Relaxed crystal structures

Pd3Se4 (C2/m), relaxed in r2SCAN:
{"group": "C2/m", "cell": {"a": 7.195, "b": 3.659, "c": 10.47, "beta": 87.97}, "sites": [["Pd", "2a", 0, 0, 0], ["Pd", "4i", 0.0644, 0, 0.2761], ["Se", "4i", 0.6858, 0, 0.1318], ["Se", "4i", 0.409, 0, 0.4005]]}

La3Se4 (I-43d), relaxed in PBEsol:
{"group": "I-43d", "cell": {"a": 8.947}, "sites": [["La", "12a", 0.375, 0, 0.25], ["Se", "16c", 0.0768, 0.0768, 0.0768]]}

In3Se4 (P-3m1), relaxed in r2SCAN:
{"group": "P-3m1", "cell": {"a": 4.059, "c": 28.784}, "sites": [["In", "2c", 0, 0, 0.0486], ["In", "2c", 0, 0, 0.2525], ["In", "2d", "1/3", "2/3", 0.3983], ["Se", "2d", "1/3", "2/3", 0.092], ["Se", "2d", "1/3", "2/3", 0.7929], ["Se", "2d", "1/3", "2/3", 0.3109], ["Se", "2d", "1/3", "2/3", 0.5591]]}
